Relaxed surfaces of SiV2S4 (Fd-3m)

Miller indices refer to the conventional cell with roughly a = 9.9 Å. A slab's termination, or an adsorbate's site, needn't be the most stable one. Unless it was free, the lattice is the bulk crystal's, which may come from another functional.

A (100) slab (32 S, 8 Si and 16 V atoms), relaxed in r2SCAN with the first 28 atoms held:
56
Lattice="7.0383 0 0 0 7.0383 0 0 0 33.247" pbc="T T F"
Si 1.76 3.519 12.261
S 3.526 0.011 13.497
V 5.327 1.76 13.506
S 3.526 3.508 13.515
S 7.032 3.53 13.515
V 5.231 5.279 13.506
S 7.032 7.027 13.497
Si 1.76 0 14.751
S 1.771 1.766 16.005
S 5.267 1.766 15.987
V 0 3.471 15.996
V 3.519 3.567 15.996
S 1.748 5.272 16.005
S 5.29 5.272 15.987
Si 5.279 0 17.242
S 3.513 0.011 18.496
V 1.712 1.76 18.487
S 0.006 3.53 18.478
S 3.513 3.508 18.478
V 1.807 5.279 18.487
S 0.006 7.027 18.496
Si 5.279 3.519 19.732
V 0 0.048 20.977
S 1.771 1.753 20.968
S 5.267 1.753 20.986
S 1.748 5.285 20.968
S 5.29 5.285 20.986
V 3.519 6.99 20.977
Si 5.344 0.393 7.43
S 0.123 3.249 8.181
S 3.483 3.297 8.179
S 3.393 6.848 8.536
V 1.786 4.991 8.667
S 0.102 6.815 8.718
V 1.799 1.642 8.775
Si 5.296 2.324 8.775
S 5.201 1.668 10.928
V 3.446 6.984 10.946
S 1.664 5.247 11.036
S 1.66 1.672 11.103
S 5.143 5.282 11.091
V 6.805 6.885 11.12
Si 1.76 3.519 22.136
S 3.563 3.534 23.312
S 6.995 3.504 23.312
S 3.559 0.001 23.493
S 6.998 -0.001 23.493
V 5.274 1.808 23.593
V 5.284 5.23 23.593
Si 1.76 0 24.805
V 3.597 3.508 25.592
V 6.959 3.53 25.592
S 1.739 1.815 25.953
S 5.259 1.902 25.967
S 5.297 5.137 25.967
S 1.78 5.223 25.952

A (110) slab (32 S, 8 Si and 16 V atoms), relaxed in r2SCAN with the first 22 atoms held:
56
Lattice="7.0383 0 0 0 9.9615 0 0 0 28.6494" pbc="T T F"
V 5.279 7.471 12.517
Si 0 1.245 12.565
Si 3.519 3.736 12.565
S 1.753 4.99 12.554
S 5.285 4.99 12.576
V 1.76 7.471 12.613
S 1.766 9.952 12.554
S 5.272 9.952 12.576
V 3.471 0 14.325
S 3.53 2.481 14.331
S 7.027 2.5 14.331
V 0.048 4.981 14.325
S 3.53 7.48 14.318
S 7.027 7.462 14.318
V 1.76 2.49 16.036
S 1.766 0.009 16.096
S 5.272 0.009 16.073
V 5.279 2.49 16.132
S 1.753 4.972 16.096
S 5.285 4.972 16.073
Si 3.519 6.226 16.084
Si 0 8.716 16.084
S 3.349 2.152 7.347
S 3.553 7.522 7.351
V 3.559 9.824 7.921
Si 0.102 8.406 8.814
S 5.211 4.865 8.934
S 1.684 4.989 8.858
Si 3.51 6.204 9.005
V 4.941 2.396 9.11
S 1.674 0.09 9.213
V 1.808 2.615 9.165
S 5.419 9.957 9.193
S 6.941 2.49 10.713
V 0.006 4.919 10.681
S 3.499 7.461 10.831
V 3.576 9.938 10.783
S 3.417 2.425 10.874
S 0.028 7.36 10.853
S 3.491 2.379 17.796
S 0.02 2.48 17.818
S 0.102 7.406 17.776
V 6.982 4.957 17.866
S 3.617 7.471 17.936
V 3.513 9.899 17.968
S 1.845 5.071 19.436
S 5.139 4.977 19.457
V 5.616 7.377 19.539
V 1.711 7.596 19.484
Si 0.009 1.223 19.644
S 5.346 9.845 19.715
S 1.836 0.009 19.792
Si 3.417 3.425 19.836
V 6.998 4.843 20.729
S 7.005 2.541 21.299
S 0.17 7.133 21.302

A (111) slab (32 S, 8 Si and 16 V atoms), relaxed in r2SCAN with the first 22 atoms held:
56
Lattice="7.0383 0 0 0 12.1971 0 0 0 25.338" pbc="T T F"
S 7.027 2.037 11.581
S 3.53 2.052 11.591
S 1.766 5.089 11.577
S 5.272 5.076 11.595
S 3.508 8.135 11.581
S 0.011 8.15 11.591
S 1.753 11.174 11.595
S 5.285 11.187 11.577
Si 3.519 0.008 12.31
Si 0 6.107 12.31
V 3.471 4.074 13.028
V 6.99 10.173 13.028
Si 0 2.042 13.747
Si 3.519 8.141 13.747
S 3.508 0.013 14.476
S 1.766 3.06 14.48
S 5.272 3.073 14.461
S 3.53 6.097 14.465
S 7.027 6.112 14.476
S 1.753 9.172 14.461
S 5.285 9.158 14.48
S 0.011 12.196 14.465
Si 7.026 6.07 7.584
Si 3.506 12.169 7.584
V 6.969 1.994 7.659
V 3.45 8.092 7.659
S 1.775 1.018 8.716
S 0.011 4.067 8.728
S 5.295 7.116 8.716
S 3.53 10.165 8.728
S 5.215 0.977 8.766
S 1.696 7.076 8.766
S 3.49 4.114 8.864
S 7.009 10.213 8.864
V 0.005 -0.001 10.096
V 5.294 3.043 10.12
V 3.524 6.098 10.096
V 1.775 9.142 10.12
V 1.812 3.054 10.168
V 5.331 9.152 10.168
V 3.493 2.221 15.94
V 1.841 4.992 15.92
V 5.26 5.057 15.944
V 7.012 8.32 15.94
V 5.36 11.091 15.92
V 1.741 11.155 15.944
Si 7.028 2.022 17.223
Si 3.509 8.121 17.223
S 5.221 0.996 17.335
S 3.524 4.102 17.321
S 1.702 7.095 17.335
S 0.004 10.201 17.321
S 1.791 1.021 17.36
S 0.008 4.077 17.389
S 5.31 7.12 17.36
S 3.527 10.175 17.389

A (310) slab (64 S, 16 Si and 32 V atoms, net moment 3.8 μB), relaxed in r2SCAN with the first 34 atoms held:
112
Lattice="9.9615 0 0 0 15.738 0 0 0 27.1764" pbc="T T F"
S 4.972 2.35 12.007
S 0.009 2.361 12.001
S 4.99 10.229 12.027
V 7.471 10.208 11.972
S 9.952 10.241 12.022
V 2.49 2.382 12.057
Si 8.716 0.787 12.801
V 0 4.679 12.823
S 2.481 4.729 12.79
S 7.48 4.734 12.802
Si 1.245 8.656 12.801
V 0 12.633 12.78
S 2.481 12.583 12.812
S 7.48 12.577 12.801
V 2.49 14.93 13.545
S 4.99 7.083 13.575
V 7.471 7.104 13.631
S 9.952 7.071 13.581
S 0.009 14.95 13.601
S 4.972 14.962 13.595
S 2.5 1.561 14.374
V 4.981 1.617 14.354
S 7.462 1.567 14.386
Si 3.736 5.508 14.375
V 4.981 9.4 14.397
S 2.5 9.456 14.376
S 7.462 9.45 14.364
Si 6.226 13.377 14.375
V 7.471 3.913 15.119
S 0.009 11.804 15.149
S 4.99 3.934 15.175
S 9.952 3.945 15.169
V 2.49 11.825 15.205
S 4.972 11.793 15.155
S 9.248 3.551 7.075
S 5.206 4.168 7.239
Si 3.631 2.464 7.876
V 7.409 4.266 7.861
S 2.668 6.35 8.022
S 7.071 14.107 7.99
S 2.573 14.266 8.048
S 7.52 6.554 8.051
Si 5.868 10.773 8.275
V 4.979 6.38 8.354
V 4.877 14.436 8.633
S 9.907 0.704 8.708
S 0.161 8.637 8.832
S 5.055 8.748 8.877
V 7.457 0.549 8.958
S 5.024 0.948 8.953
V 2.68 8.42 9.089
V 9.895 3.095 9.503
Si 1.271 14.992 9.538
S 2.547 10.928 9.566
S 2.437 3.182 9.653
Si 8.831 7.151 9.667
S 7.52 11.058 9.659
S 7.434 3.017 9.763
V 0.099 10.935 9.765
V 2.503 5.518 10.332
S 9.917 13.362 10.338
V 7.375 13.475 10.347
S 0.02 5.455 10.394
S 4.977 5.521 10.53
S 4.939 13.327 10.625
S 2.477 0.03 11.232
V 5.008 7.909 11.186
S 7.497 7.882 11.247
Si 3.62 11.678 11.227
V 4.946 15.692 11.241
Si 6.216 3.924 11.294
S 2.556 7.792 11.321
S 7.425 15.721 11.268
Si 1.236 2.371 15.883
S 2.444 6.312 15.909
S 7.458 6.265 15.945
V 9.927 6.342 15.936
Si 8.601 10.356 15.95
S 2.516 14.151 15.929
S 7.537 14.241 15.855
V 0.027 14.125 15.99
S 9.958 0.774 16.647
S 9.919 8.706 16.552
S 5 0.84 16.782
V 7.483 0.777 16.844
V 2.395 8.558 16.83
S 4.937 8.672 16.839
S 2.454 3.278 17.414
V 5.079 11.098 17.411
S 7.417 3.113 17.524
S 2.54 10.976 17.517
Si 3.85 14.882 17.51
Si 6.252 7.041 17.638
S 7.528 11.105 17.61
V 4.914 3.201 17.674
V 7.661 13.613 18.088
S 0.044 5.347 18.223
V 2.476 5.747 18.219
S 0.074 13.285 18.3
S 5.141 13.396 18.344
S 4.926 5.591 18.468
V 9.858 7.598 18.543
V 9.959 15.653 18.823
Si 0.887 11.261 18.902
S 7.554 7.767 19.129
S 2.539 15.479 19.126
S 2.09 7.926 19.187
S 7.649 15.684 19.155
V 2.429 2.029 19.316
Si 8.612 3.831 19.3
S 0.225 2.127 19.937
S 4.267 2.744 20.102

A (310) slab (64 S, 16 Si and 32 V atoms, net moment 0.3 μB), relaxed in r2SCAN with the first 34 atoms held:
112
Lattice="9.9615 0 0 0 15.738 0 0 0 27.1764" pbc="T T F"
S 4.972 2.35 12.007
S 0.009 2.361 12.001
S 4.99 10.229 12.027
V 7.471 10.208 11.972
S 9.952 10.241 12.022
V 2.49 2.382 12.057
Si 8.716 0.787 12.801
V 0 4.679 12.823
S 2.481 4.729 12.79
S 7.48 4.734 12.802
Si 1.245 8.656 12.801
V 0 12.633 12.78
S 2.481 12.583 12.812
S 7.48 12.577 12.801
V 2.49 14.93 13.545
S 4.99 7.083 13.575
V 7.471 7.104 13.631
S 9.952 7.071 13.581
S 0.009 14.95 13.601
S 4.972 14.962 13.595
S 2.5 1.561 14.374
V 4.981 1.617 14.354
S 7.462 1.567 14.386
Si 3.736 5.508 14.375
V 4.981 9.4 14.397
S 2.5 9.456 14.376
S 7.462 9.45 14.364
Si 6.226 13.377 14.375
V 7.471 3.913 15.119
S 0.009 11.804 15.149
S 4.99 3.934 15.175
S 9.952 3.945 15.169
V 2.49 11.825 15.205
S 4.972 11.793 15.155
S 8.674 2.687 7.13
S 4.948 4.151 7.283
V 7.18 4.207 7.751
Si 3.562 2.374 7.866
S 2.604 6.379 8.023
S 7.499 6.499 7.98
S 2.638 14.181 8.097
S 7.206 14.384 8.084
Si 5.836 10.786 8.298
V 4.9 6.382 8.356
V 4.939 14.44 8.628
S 0.135 0.65 8.693
S 0.124 8.606 8.828
S 5.155 0.986 8.928
V 7.694 0.951 8.858
S 5.035 8.758 8.868
V 2.643 8.439 9.093
V 9.811 2.917 9.51
Si 8.789 7.095 9.624
S 2.542 10.933 9.573
S 7.526 11.084 9.641
Si 1.368 14.905 9.607
S 2.348 3.17 9.655
S 7.42 3.184 9.799
V 0.094 10.9 9.76
S 9.958 5.391 10.338
V 2.479 5.528 10.341
S 9.947 13.33 10.354
V 7.4 13.493 10.356
S 4.935 5.541 10.539
S 4.977 13.327 10.619
S 2.552 0.022 11.247
S 7.502 0.053 11.18
V 5.001 7.917 11.183
S 7.49 7.866 11.225
Si 3.63 11.685 11.225
V 5.028 15.698 11.194
Si 6.167 3.967 11.339
S 2.546 7.799 11.321
Si 1.186 2.328 15.838
S 7.532 6.273 15.929
S 7.526 14.235 15.855
S 2.521 6.242 15.997
V 0.047 6.335 15.983
Si 8.61 10.348 15.952
V 0.02 14.116 15.993
S 2.509 14.167 15.951
S 9.916 0.754 16.637
S 9.958 8.706 16.557
V 7.46 0.767 16.836
S 4.977 0.904 16.838
V 2.419 8.541 16.82
S 4.966 8.703 16.822
S 2.439 3.111 17.378
V 5.075 11.133 17.416
S 7.329 3.125 17.521
S 2.546 10.95 17.536
Si 6.349 7.128 17.569
S 7.523 11.1 17.603
Si 3.808 14.939 17.553
V 4.83 3.378 17.666
V 7.623 13.594 18.083
S 0.174 5.309 18.248
V 2.713 5.344 18.318
S 0.054 13.276 18.309
S 5.105 13.427 18.348
S 5.116 5.645 18.483
V 9.92 7.593 18.548
V 9.881 15.651 18.82
Si 0.855 11.247 18.878
S 2.225 7.649 19.093
S 7.619 7.852 19.079
S 2.518 15.535 19.196
S 7.585 15.654 19.153
Si 8.543 3.921 19.31
V 2.199 2.088 19.425
S 9.928 2.144 19.893
S 3.693 3.609 20.046
